Relaxed structures: Ia-3 Sc2O3(100) on P-1 Ca2V2O7(100)

1 cell of Sc2O3(100) on 2 of Ca2V2O7(100), with [010] along [01-1]; the film is strained by +3.4% and −3.6% in the plane and +0.4% along its normal. The learned potential PET-MAD placed the film on the substrate, for up to three pairs of terminations. DFT then relaxed up to 6 Å on each side of the interface, with the rest of the substrate held and the rest of the film rigid, and the same atoms of each slab alone.

The interface (32 Ca, 208 O, 64 Sc and 32 V atoms), relaxed in r2SCAN+rVV10:
336
Lattice="-6.4341 6.9786 0 -7.3964 -6.9786 0 0 0 60.48" pbc="T T F"
O -11.197 -0.021 7.823
O -4.281 -0.021 7.823
O -6.271 -2.422 8.403
O -5.79 4.556 8.403
O -9.934 2.444 8.512
O -3.019 2.444 8.512
O -7.749 -0.05 8.633
O -0.834 -0.05 8.633
Ca -10.908 -2.161 8.895
Ca -3.993 -2.161 8.895
Ca -8.117 -4.713 8.983
V -10.976 1.15 8.953
V -4.061 1.15 8.953
Ca -7.636 2.266 8.983
V -7.265 -1.466 9.356
V -6.783 5.513 9.356
O -5.995 -5.251 9.604
O -5.513 1.728 9.604
O -8.645 -2.488 9.728
O -8.164 4.49 9.728
O -10.313 0.086 10.295
O -3.398 0.086 10.295
O -6.316 -1.041 10.813
O -5.835 5.937 10.813
O -11.171 -2.698 11.087
O -4.256 -2.698 11.087
O -8.675 -5.235 11.273
O -8.194 1.743 11.273
V -9.454 0.66 11.707
V -2.538 0.66 11.707
Ca -6.438 -5.852 11.917
Ca -5.957 1.126 11.917
O -6.743 -3.448 11.968
O -6.262 3.53 11.968
Ca -9.093 -2.97 12.074
V -5.556 -2.303 12.08
Ca -8.612 4.009 12.074
V -5.075 4.676 12.08
O -8.838 -0.65 12.563
O -1.923 -0.65 12.563
O -10.56 1.517 12.627
O -3.645 1.517 12.627
O -12.722 -0.821 13.223
O -5.807 -0.821 13.223
O -4.633 -2.851 13.648
O -4.152 4.128 13.648
O -6.786 -5.191 14.271
O -6.304 1.787 14.271
O -8.486 -3 14.364
O -8.005 3.978 14.364
V -11.881 -1.405 14.773
V -4.966 -1.405 14.773
Ca -8.358 -0.67 14.826
Ca -1.443 -0.67 14.826
O -10.685 -0.265 14.939
O -3.77 -0.265 14.939
Ca -10.906 2.143 14.878
Ca -3.991 2.143 14.878
V -7.881 -4.332 15.238
V -7.4 2.647 15.238
O -8.711 1.58 15.615
O -1.796 1.58 15.615
O -6.299 -1.121 15.759
O -5.818 5.858 15.759
O -11.094 -2.703 16.111
O -4.179 -2.703 16.111
O -7.067 -3.846 16.699
O -6.586 3.132 16.699
O -11.381 1.55 17.052
O -4.465 1.55 17.052
O -8.969 -1.15 17.195
O -2.054 -1.151 17.195
V -10.28 -2.218 17.572
V -3.365 -2.218 17.572
O -7.476 -6.284 17.871
Ca -6.774 -1.713 17.932
O -6.995 0.695 17.871
Ca -6.293 5.265 17.932
V -6.28 -5.144 18.037
Ca -9.322 1.1 17.984
Ca -2.407 1.1 17.984
V -5.799 1.834 18.037
O -9.675 -3.549 18.446
O -9.194 3.43 18.446
O -11.376 -1.358 18.539
O -4.46 -1.358 18.539
O -6.612 -3.699 19.162
O -6.131 3.28 19.162
O -11.873 1.251 19.588
O -4.958 1.251 19.588
O -7.11 -1.09 20.211
O -6.629 5.889 20.211
O -8.811 1.101 20.303
O -1.896 1.101 20.303
V -5.771 -4.282 20.713
V -5.29 2.696 20.713
Ca -9.164 -3.547 20.766
Ca -11.711 -0.735 20.818
Ca -4.796 -0.735 20.818
Ca -8.682 3.431 20.766
O -4.576 -3.143 20.879
O -4.095 3.836 20.879
V -8.206 -0.23 21.178
V -1.29 -0.23 21.178
O -9.517 -1.297 21.555
O -2.601 -1.298 21.555
O -7.105 -3.998 21.698
O -6.624 2.981 21.698
O -11.419 1.399 22.05
O -4.503 1.399 22.05
O -7.391 0.255 22.638
O -0.476 0.255 22.638
O -12.186 -1.327 22.991
O -5.271 -1.327 22.991
O -9.775 -4.028 23.134
O -9.293 2.951 23.134
V -10.605 1.884 23.511
V -3.689 1.884 23.511
O -7.8 -2.183 23.81
O -7.319 4.796 23.81
Ca -7.58 -4.591 23.871
Ca -10.128 -1.778 23.923
Ca -3.212 -1.778 23.923
Ca -7.098 2.388 23.871
V -6.604 -1.043 23.976
V -6.123 5.936 23.976
O -9.999 0.552 24.386
O -3.084 0.552 24.386
O -5.266 -4.235 24.478
O -4.785 2.743 24.478
O -7.418 -6.576 25.101
O -6.937 0.403 25.101
O -5.764 -1.627 25.527
O -5.282 5.352 25.527
O -7.909 -3.984 26.079
O -9.671 -1.844 26.149
O -2.73 -1.804 26.227
O -7.374 3.033 26.161
V -6.078 -0.167 26.646
Ca -5.07 3.406 26.646
V -12.999 -0.175 26.702
Ca -9.553 0.506 26.682
Ca -5.602 -3.604 26.768
Ca -2.525 0.39 26.779
O -4.856 0.922 26.815
O -11.875 1.034 26.824
V -9.038 -3.154 26.976
V -8.575 3.8 27.069
O -9.908 2.706 27.306
O -2.87 2.732 27.442
O -7.417 0.157 27.624
O -0.458 0.079 27.709
O -11.989 -1.382 27.966
O -5.286 -1.459 28.052
O -8.133 -2.548 28.367
O -5.662 2.896 28.682
O -8.128 4.065 28.675
O -9.959 0.271 29.052
O -6.062 -4.221 29.227
O -3.145 0.006 29.286
V -11.222 -0.881 29.459
V -4.529 -0.976 29.561
V -7.521 -3.592 29.689
Ca -3.61 2.375 29.689
Ca -10.02 2.603 29.68
Ca -7.841 -0.244 29.786
V -6.664 3.194 30.004
O -8.647 -4.732 30.223
O -10.431 -2.218 30.275
O -12.276 -0.087 30.429
O -5.631 0.048 30.354
O -7.894 2.009 30.397
O -4.348 -2.343 30.572
O -6.648 4.752 30.711
O -7.4 -2.368 30.89
Ca -0.712 0.037 31.019
O -5.342 2.641 31.123
Sc -9.295 -2.425 32.208
Sc -5.528 0.952 32.343
Sc -5.868 -2.758 32.479
Sc -5.651 4.187 32.576
O -5.874 -4.674 33.02
O -10.899 -3.087 33.094
O -6.194 -0.743 33.108
O -0.988 0.629 33.129
O -9.352 -0.753 33.153
O -3.856 0.704 33.199
O -7.566 4.313 33.248
O -7.792 -2.935 33.49
O -12.729 -1.169 33.645
O -4.341 -2.654 33.721
O -5.805 2.432 33.72
Sc -7.657 -4.906 34.282
Sc -7.234 6.007 34.381
Sc -10.939 -1.252 34.496
Sc -7.682 -1.045 34.521
Sc -4.378 -0.812 34.535
Sc -3.854 2.408 34.525
Sc -11.056 2.513 34.587
Sc -7.574 2.869 34.638
O -9.412 -4.468 35.415
O -11.088 0.585 35.429
O -7.489 0.854 35.388
O -2.608 -1.096 35.475
O -7.744 -6.469 35.827
O -6.171 -4.201 35.801
O -6 -1.341 35.812
O -9.323 2.727 35.779
O -4.125 4.136 35.798
O -9.227 -1.285 35.887
O -4.292 0.897 35.909
O -6.969 4.253 35.882
Sc -9.272 0.72 36.583
Sc -2.297 0.712 36.607
Sc -9.738 -3.03 36.936
Sc -6.058 0.477 36.949
Sc -12.499 0.95 36.957
Sc -8.774 4.47 36.981
Sc -6.062 -2.766 37.316
Sc -5.535 4.208 37.329
O -4.061 -2.967 38.041
O -8.021 -2.577 38.042
O -13.005 -0.757 38.03
O -5.511 2.193 38.029
O -2.41 -0.705 38.114
O -10.666 0.747 38.114
O -7.85 0.687 38.114
O -2.276 2.142 38.113
O -6.306 -4.578 38.484
O -11.152 -2.635 38.493
O -5.775 -0.965 38.483
O -7.364 4.071 38.494
Sc -8.121 -4.263 39.426
Sc -3.96 -1.278 39.427
Sc -7.648 -1.025 39.422
Sc -11.337 -0.774 39.417
Sc -7.177 2.21 39.416
Sc -10.866 2.463 39.421
Sc -3.951 2.461 39.421
Sc -7.167 5.951 39.422
O -7.935 -6.124 40.349
O -9.522 -1.09 40.36
O -4.147 0.582 40.351
O -8.992 2.524 40.36
O -4.631 -2.801 40.729
O -7.449 -2.742 40.73
O -5.628 2.784 40.73
O -5.493 5.631 40.73
O -9.791 -4.245 40.814
O -2.293 -1.297 40.814
O -7.278 0.525 40.802
O -11.238 0.912 40.801
Sc -9.257 0.719 41.54
Sc -2.343 0.718 41.532
Sc -9.246 -2.527 41.891
Sc -12.968 0.475 41.891
Sc -5.549 0.963 41.892
Sc -9.27 3.963 41.891
Sc -5.558 4.208 42.243
Sc -6.04 -2.77 42.25
O -5.992 -4.786 42.969
O -10.976 -2.967 42.981
O -6.09 -0.757 42.969
O -7.54 4.402 42.982
O -9.326 -0.705 43.053
O -3.751 0.747 43.054
O -0.935 0.687 43.054
O -9.191 2.142 43.052
O -7.845 -2.907 43.434
O -4.237 -2.635 43.433
O -12.691 -0.965 43.422
O -5.825 2.4 43.423
Sc -7.658 -4.768 44.355
Sc -10.875 -1.278 44.367
Sc -7.648 -1.027 44.361
Sc -4.422 -0.774 44.357
Sc -10.867 2.461 44.361
Sc -3.951 2.463 44.361
Sc -7.64 2.716 44.366
Sc -7.167 5.953 44.362
O -9.474 -4.455 45.299
O -2.607 -1.09 45.3
O -11.062 0.582 45.29
O -7.454 0.855 45.289
O -7.759 -6.454 45.742
O -6.109 -4.194 45.67
O -5.974 -1.347 45.669
O -4.323 0.912 45.74
O -6.968 4.236 45.669
O -4.15 4.178 45.668
O -9.208 -1.297 45.753
O -9.309 2.733 45.753
Sc -9.272 0.721 46.461
Sc -2.317 0.707 46.473
Sc -9.69 -3.001 46.804
Sc -6.054 0.461 46.802
Sc -12.479 0.966 46.848
Sc -8.765 4.444 46.833
Sc -6.126 -2.755 47.17
Sc -5.54 4.237 47.185
O -4.114 -2.942 47.85
O -8.047 -2.536 47.938
O -13.019 -0.769 47.925
O -7.837 0.703 47.907
O -2.212 2.138 47.947
O -2.372 -0.736 48.031
O -10.686 0.782 47.985
O -5.491 2.221 47.986
O -6.372 -4.591 48.338
O -11.099 -2.614 48.321
O -5.784 -0.935 48.313
O -7.321 4.066 48.421
Sc -3.759 2.451 49.122
Sc -4.053 -1.275 49.226
Sc -7.218 2.049 49.16
Sc -11.159 -0.795 49.271
Sc -10.983 2.551 49.254
Sc -7.129 5.881 49.308
Sc -8.087 -4.082 49.475
Sc -7.568 -1.104 49.538
O -4.019 0.606 50.033
O -9.016 2.507 50.02
O -9.459 -0.82 50.239
O -7.967 -6.084 50.442
O -7.282 -2.747 50.51
O -4.495 -2.748 50.529
O -7.197 0.68 50.626
O -5.383 5.681 50.584
O -11.298 1.053 50.72
O -2.516 2.659 50.674
O -2.088 -1.276 50.97
Sc -2.511 0.779 51.174
Sc -9.072 0.91 51.311
Sc -12.855 0.344 51.485
Sc -9.315 3.855 51.511
O -9.268 2.321 52.675

The strained slab of Ia-3 Sc2O3(100) alone (96 O and 64 Sc atoms), relaxed in r2SCAN+rVV10:
160
Lattice="-6.4341 6.9786 0 -7.3964 -6.9786 0 0 0 35.84" pbc="T T F"
O -5.553 2.598 7.13
Sc -9.351 -2.405 8.326
Sc -5.491 1.057 8.285
Sc -5.737 4.009 8.499
Sc -5.886 -2.839 8.633
O -6.298 -0.776 8.846
O -5.878 -4.719 9.129
O -10.909 -3.114 9.087
O -9.433 -0.763 9.22
O -7.617 4.233 9.181
O -3.89 0.694 9.29
O -1.102 0.69 9.301
O -7.817 -2.949 9.39
O -5.356 5.733 9.575
O -4.377 -2.663 9.769
O -5.799 2.411 9.78
Sc -7.693 -4.95 10.341
Sc -7.248 6.019 10.273
Sc -11.047 -1.268 10.533
Sc -7.685 -0.972 10.508
Sc -4.336 -0.784 10.579
Sc -3.843 2.369 10.554
Sc -7.587 2.869 10.648
Sc -11.053 2.47 10.671
O -7.493 0.851 11.389
O -9.413 -4.448 11.472
O -2.602 -1.122 11.493
O -11.107 0.557 11.481
O -6.021 -1.331 11.782
O -9.323 2.701 11.819
O -4.132 4.133 11.824
O -7.729 -6.504 11.868
O -6.156 -4.196 11.86
O -9.195 -1.293 11.889
O -6.974 4.225 11.898
O -4.277 0.88 11.963
Sc -9.275 0.688 12.619
Sc -2.265 0.695 12.634
Sc -9.736 -3.026 12.963
Sc -6.053 0.475 12.977
Sc -12.514 0.941 13.001
Sc -8.764 4.459 13.003
Sc -6.064 -2.767 13.338
Sc -5.543 4.202 13.347
O -4.058 -2.974 14.069
O -8.018 -2.583 14.069
O -13.002 -0.763 14.057
O -2.407 -0.712 14.141
O -10.663 0.741 14.142
O -7.847 0.68 14.142
O -2.273 2.136 14.14
O -5.508 2.186 14.056
O -6.303 -4.585 14.511
O -11.149 -2.642 14.521
O -5.772 -0.971 14.51
O -7.361 4.065 14.521
Sc -7.645 -1.032 15.45
Sc -11.334 -0.781 15.444
Sc -7.174 2.204 15.443
Sc -10.863 2.457 15.449
Sc -3.948 2.455 15.448
Sc -7.164 5.945 15.449
Sc -8.118 -4.269 15.454
Sc -3.957 -1.285 15.454
O -7.932 -6.13 16.377
O -9.519 -1.096 16.388
O -4.144 0.576 16.378
O -8.989 2.518 16.387
O -9.788 -4.252 16.841
O -4.628 -2.807 16.756
O -7.446 -2.749 16.757
O -2.29 -1.303 16.841
O -7.275 0.518 16.829
O -11.235 0.905 16.828
O -5.625 2.778 16.757
O -5.49 5.625 16.757
Sc -9.254 0.712 17.567
Sc -2.34 0.711 17.559
Sc -9.243 -2.533 17.918
Sc -12.965 0.468 17.919
Sc -5.546 0.957 17.92
Sc -9.267 3.956 17.918
Sc -6.037 -2.776 18.277
Sc -5.555 4.202 18.27
O -5.989 -4.792 18.996
O -10.973 -2.974 19.008
O -6.087 -0.763 18.996
O -7.537 4.395 19.009
O -9.323 -0.712 19.08
O -3.748 0.741 19.081
O -0.932 0.68 19.081
O -9.188 2.136 19.079
O -12.688 -0.971 19.45
O -7.842 -2.914 19.461
O -4.234 -2.642 19.46
O -5.822 2.394 19.45
Sc -7.655 -4.775 20.382
Sc -10.872 -1.285 20.394
Sc -7.645 -1.034 20.388
Sc -4.419 -0.781 20.384
Sc -10.864 2.455 20.388
Sc -3.948 2.457 20.388
Sc -7.637 2.71 20.393
Sc -7.164 5.947 20.389
O -9.471 -4.461 21.326
O -2.604 -1.097 21.327
O -11.059 0.576 21.317
O -7.451 0.849 21.316
O -6.106 -4.201 21.697
O -5.971 -1.354 21.696
O -6.965 4.23 21.697
O -4.147 4.172 21.696
O -7.756 -6.46 21.769
O -9.205 -1.303 21.78
O -4.32 0.905 21.768
O -9.306 2.727 21.78
Sc -9.269 0.715 22.488
Sc -2.314 0.701 22.5
Sc -9.687 -3.007 22.831
Sc -6.051 0.454 22.829
Sc -12.476 0.96 22.875
Sc -8.762 4.437 22.86
Sc -6.123 -2.761 23.197
Sc -5.537 4.23 23.212
O -4.111 -2.949 23.878
O -7.834 0.697 23.934
O -8.044 -2.542 23.965
O -13.016 -0.775 23.953
O -10.683 0.776 24.012
O -2.209 2.132 23.974
O -5.488 2.214 24.013
O -2.369 -0.742 24.058
O -11.096 -2.62 24.348
O -5.781 -0.941 24.34
O -6.369 -4.597 24.365
O -7.318 4.06 24.448
Sc -3.756 2.444 25.149
Sc -7.215 2.042 25.187
Sc -4.051 -1.282 25.253
Sc -11.156 -0.801 25.298
Sc -10.98 2.545 25.281
Sc -7.126 5.874 25.335
Sc -8.084 -4.089 25.502
Sc -7.565 -1.111 25.565
O -9.013 2.501 26.047
O -4.016 0.6 26.06
O -9.456 -0.826 26.266
O -7.964 -6.091 26.469
O -7.279 -2.754 26.537
O -4.492 -2.754 26.557
O -5.38 5.674 26.612
O -7.194 0.674 26.653
O -11.295 1.046 26.747
O -2.513 2.653 26.701
O -2.085 -1.283 26.998
Sc -2.508 0.772 27.201
Sc -9.069 0.903 27.338
Sc -12.852 0.337 27.512
Sc -9.312 3.849 27.538
O -9.265 2.314 28.703

The interface (32 Ca, 208 O, 64 Sc and 32 V atoms), relaxed in r2SCAN+rVV10:
336
Lattice="-6.4341 6.9786 0 -7.3964 -6.9786 0 0 0 60.48" pbc="T T F"
O -11.197 -0.021 7.636
O -4.281 -0.021 7.636
O -6.271 -2.422 8.217
O -5.79 4.556 8.217
O -9.934 2.444 8.326
O -3.019 2.444 8.326
O -7.749 -0.05 8.446
O -0.834 -0.05 8.446
Ca -10.908 -2.161 8.708
Ca -3.993 -2.161 8.708
Ca -8.117 -4.713 8.796
V -10.976 1.15 8.767
V -4.061 1.15 8.767
Ca -7.636 2.266 8.796
V -7.265 -1.466 9.169
V -6.783 5.513 9.169
O -5.995 -5.251 9.417
O -5.513 1.728 9.417
O -8.645 -2.488 9.542
O -8.164 4.49 9.542
O -10.313 0.086 10.108
O -3.398 0.086 10.108
O -6.316 -1.041 10.626
O -5.835 5.937 10.626
O -11.171 -2.698 10.9
O -4.256 -2.698 10.9
O -8.675 -5.235 11.086
O -8.194 1.743 11.086
V -9.454 0.66 11.52
V -2.538 0.66 11.52
Ca -6.438 -5.852 11.73
Ca -5.957 1.126 11.73
O -6.743 -3.448 11.781
O -6.262 3.53 11.781
Ca -9.093 -2.97 11.888
V -5.556 -2.303 11.893
Ca -8.612 4.009 11.888
V -5.075 4.676 11.893
O -8.838 -0.65 12.376
O -1.923 -0.65 12.376
O -10.56 1.517 12.44
O -3.645 1.517 12.44
O -12.722 -0.821 13.036
O -5.807 -0.821 13.036
O -4.633 -2.851 13.461
O -4.152 4.128 13.461
O -6.786 -5.191 14.085
O -6.304 1.787 14.085
O -8.486 -3 14.177
O -8.005 3.978 14.177
V -11.881 -1.405 14.587
V -4.966 -1.405 14.587
Ca -8.358 -0.67 14.64
Ca -1.443 -0.67 14.64
Ca -10.906 2.143 14.691
Ca -3.991 2.143 14.691
O -10.685 -0.265 14.753
O -3.77 -0.265 14.753
V -7.881 -4.332 15.052
V -7.4 2.647 15.052
O -8.711 1.58 15.428
O -1.796 1.58 15.428
O -6.299 -1.121 15.572
O -5.818 5.858 15.572
O -11.094 -2.703 15.924
O -4.179 -2.703 15.924
O -7.067 -3.846 16.512
O -6.586 3.132 16.512
O -11.381 1.55 16.865
O -4.465 1.55 16.865
O -8.969 -1.15 17.008
O -2.054 -1.151 17.008
V -10.28 -2.218 17.385
V -3.365 -2.218 17.385
O -7.476 -6.284 17.684
Ca -6.774 -1.713 17.745
O -6.995 0.695 17.684
Ca -6.293 5.265 17.745
V -6.28 -5.144 17.85
Ca -9.322 1.1 17.797
Ca -2.407 1.1 17.797
V -5.799 1.834 17.85
O -9.675 -3.549 18.259
O -9.194 3.43 18.259
O -11.376 -1.358 18.352
O -4.46 -1.358 18.352
O -6.612 -3.699 18.975
O -6.131 3.28 18.975
O -11.873 1.251 19.401
O -4.958 1.251 19.401
O -7.11 -1.09 20.024
O -6.629 5.889 20.024
O -8.811 1.101 20.117
O -1.896 1.101 20.117
V -5.771 -4.282 20.526
V -5.29 2.696 20.526
Ca -9.164 -3.547 20.579
Ca -11.711 -0.735 20.631
Ca -4.796 -0.735 20.631
Ca -8.682 3.431 20.579
O -4.576 -3.143 20.692
O -4.095 3.836 20.692
V -8.206 -0.23 20.991
V -1.29 -0.23 20.991
O -9.517 -1.297 21.368
O -2.601 -1.298 21.368
O -7.105 -3.998 21.511
O -6.624 2.981 21.511
O -11.419 1.399 21.864
O -4.503 1.399 21.864
O -7.391 0.255 22.452
O -0.476 0.255 22.452
O -12.186 -1.327 22.804
O -5.271 -1.327 22.804
O -9.775 -4.028 22.948
O -9.293 2.951 22.948
V -10.605 1.884 23.324
V -3.689 1.884 23.324
O -7.8 -2.183 23.623
O -7.319 4.796 23.623
Ca -7.58 -4.591 23.685
Ca -10.128 -1.778 23.736
Ca -3.212 -1.778 23.736
Ca -7.098 2.388 23.685
V -6.604 -1.043 23.789
V -6.123 5.936 23.789
O -9.999 0.552 24.199
O -3.084 0.552 24.199
O -5.266 -4.235 24.291
O -4.785 2.743 24.291
O -7.418 -6.576 24.915
O -6.937 0.403 24.915
O -5.764 -1.627 25.34
O -5.282 5.352 25.34
O -7.945 -4.011 25.925
O -9.681 -1.807 25.984
O -7.44 3.12 26.048
O -2.696 -1.762 26.215
V -12.989 -0.184 26.475
V -6.046 -0.16 26.473
Ca -9.466 0.5 26.472
Ca -2.495 0.595 26.502
O -4.803 0.911 26.479
Ca -5.061 3.362 26.514
Ca -5.637 -3.602 26.551
O -11.788 0.943 26.629
V -9.041 -3.118 26.875
V -8.511 3.899 27.071
O -7.387 0.335 27.363
O -9.799 2.81 27.374
O -2.948 2.782 27.353
O -0.485 0.118 27.464
O -12.249 -1.517 27.761
O -5.45 -1.291 27.991
O -8.252 -2.565 28.238
O -5.701 2.338 28.479
O -6.123 -4.147 28.631
O -9.889 -0.131 28.742
O -7.649 4.289 28.656
O -3.158 0.035 29.03
V -11.345 -0.967 29.169
Ca -7.715 -0.537 29.396
V -4.528 -0.932 29.462
Ca -10.619 2.131 29.643
Ca -3.536 2.411 29.601
V -6.843 2.874 29.553
Ca -0.881 -0.303 29.68
O -8.625 -4.923 29.872
V -7.238 -3.925 29.878
O -12.198 0.276 29.861
O -8.08 1.778 29.864
O -4.103 -2.376 30.185
O -11.21 -2.278 30.256
O -5.501 0.047 30.518
O -7.353 -2.359 30.629
O -5.844 2.941 30.942
O -6.191 -4.531 31.166
O -6.342 6.052 31.51
Sc -5.21 4.605 32.22
Sc -6.361 -2.758 32.401
Sc -12.844 0.748 32.525
Sc -5.772 1.029 32.542
O -5.63 -1.1 33.225
O -10.805 0.761 33.23
O -10.915 -2.573 33.304
O -8.197 -5.887 33.403
O -7.981 -2.526 33.441
O -5.876 3.078 33.4
O -7.367 0.877 33.722
O -4.154 1.062 33.681
O -6.024 -4.256 33.771
O -12.848 -0.865 33.878
Sc -10.934 -0.884 34.475
Sc -7.908 -4.253 34.599
Sc -7.43 -1.001 34.625
Sc -4.064 2.955 34.586
Sc -4.321 -0.677 34.737
Sc -0.755 -0.421 34.739
Sc -10.748 2.228 34.654
Sc -7.171 2.579 34.824
O -4.333 -2.665 35.508
O -9.719 -4.369 35.617
O -9.165 -0.693 35.604
O -7.181 4.551 35.583
O -2.581 -0.52 35.873
O -8.959 2.412 35.881
O -7.631 -5.971 36.025
O -11.395 -2.358 36.018
O -5.857 -0.451 35.981
O -11.269 0.88 35.985
O -5.606 2.35 36.023
O -7.483 -2.709 36.069
Sc -8.981 4.432 36.679
Sc -9.449 -2.536 36.765
Sc -5.751 -2.322 37.094
Sc -9.462 0.699 37.106
Sc -2.045 1.208 37.11
Sc -5.724 4.218 37.105
Sc -12.657 0.947 37.501
Sc -5.74 0.948 37.525
O -6.275 -4.016 38.184
O -12.612 -1.067 38.183
O -3.765 0.752 38.196
O -7.725 1.142 38.197
O -9.511 -3.965 38.268
O -3.936 -2.512 38.269
O -9.377 -1.117 38.267
O -7.555 4.406 38.269
O -8.031 -6.167 38.649
O -6.011 -0.859 38.638
O -10.856 1.084 38.648
O -5.48 2.755 38.637
Sc -7.833 -4.287 39.576
Sc -4.607 -4.033 39.572
Sc -11.052 -0.798 39.575
Sc -4.136 -0.796 39.576
Sc -7.826 -0.543 39.581
Sc -3.664 2.441 39.581
Sc -7.352 2.694 39.577
Sc -6.881 5.93 39.57
O -11.248 -2.677 40.505
O -7.639 -2.404 40.504
O -2.263 -0.735 40.514
O -9.227 2.629 40.515
O -6.16 -4.607 40.884
O -12.729 -0.475 40.885
O -4.335 0.919 40.883
O -7.153 0.977 40.884
O -9.393 -4.556 40.968
O -4.508 -2.348 40.955
O -9.495 -0.526 40.968
O -6.982 4.244 40.956
Sc -9.443 -2.542 41.686
Sc -8.961 4.438 41.695
Sc -6.238 -2.784 42.046
Sc -2.54 0.703 42.045
Sc -8.95 1.192 42.045
Sc -5.253 4.683 42.047
Sc -12.659 0.949 42.397
Sc -5.744 0.949 42.405
O -8.207 -5.836 43.136
O -5.697 -1.067 43.123
O -10.681 0.752 43.135
O -5.794 2.963 43.123
O -8.036 -2.573 43.208
O -10.851 -2.512 43.208
O -2.462 -1.117 43.207
O -9.03 3.014 43.208
O -5.961 -4.224 43.577
O -12.926 -0.859 43.578
O -7.55 0.812 43.588
O -3.941 1.084 43.587
Sc -7.834 -4.285 44.516
Sc -7.362 -1.049 44.509
Sc -11.052 -0.796 44.515
Sc -4.137 -0.798 44.515
Sc -0.91 -0.543 44.52
Sc -10.579 2.441 44.521
Sc -7.352 2.692 44.515
Sc -4.126 2.945 44.511
O -4.332 -2.677 45.444
O -7.158 4.574 45.443
O -9.708 -4.349 45.454
O -9.178 -0.735 45.453
O -7.635 -6.002 45.824
O -5.814 -0.475 45.824
O -11.251 0.919 45.823
O -5.679 2.372 45.823
O -7.464 -2.735 45.896
O -11.424 -2.348 45.895
O -2.58 -0.526 45.908
O -8.912 2.423 45.907
Sc -9.443 -2.54 46.6
Sc -8.963 4.437 46.582
Sc -5.741 -2.283 46.974
Sc -9.434 0.735 46.985
Sc -2.058 1.16 46.986
Sc -5.752 4.181 46.973
Sc -5.746 0.948 47.314
Sc -12.661 0.948 47.396
O -3.799 0.772 48.039
O -7.694 1.122 48.039
O -9.549 -3.981 48.125
O -3.936 -2.45 48.064
O -9.341 -1.101 48.124
O -7.556 4.344 48.062
O -6.276 -4.009 48.219
O -12.614 -1.073 48.215
O -8.006 -6.16 48.542
O -6.028 -0.882 48.474
O -10.883 1.078 48.54
O -5.465 2.777 48.473
Sc -7.995 -4.241 49.332
Sc -10.894 -0.841 49.331
Sc -4.449 -3.837 49.381
Sc -7.042 5.731 49.379
Sc -7.724 -0.504 49.459
Sc -3.77 2.398 49.459
Sc -4.234 -0.781 49.553
Sc -7.259 2.674 49.554
O -11.025 -2.666 50.233
O -7.871 -2.416 50.235
O -2.308 -0.703 50.207
O -9.187 2.593 50.21
O -4.46 -2.397 50.737
O -7.202 0.937 50.73
O -4.291 0.956 50.73
O -7.036 4.292 50.734
O -9.198 -4.594 51.042
O -9.7 -0.488 51.042
Sc -9.45 -2.542 51.334
Sc -2.619 0.56 51.719
Sc -8.871 1.331 51.724
Sc -8.963 4.437 51.775
O -2.482 -0.901 52.877
O -9.005 2.798 52.878
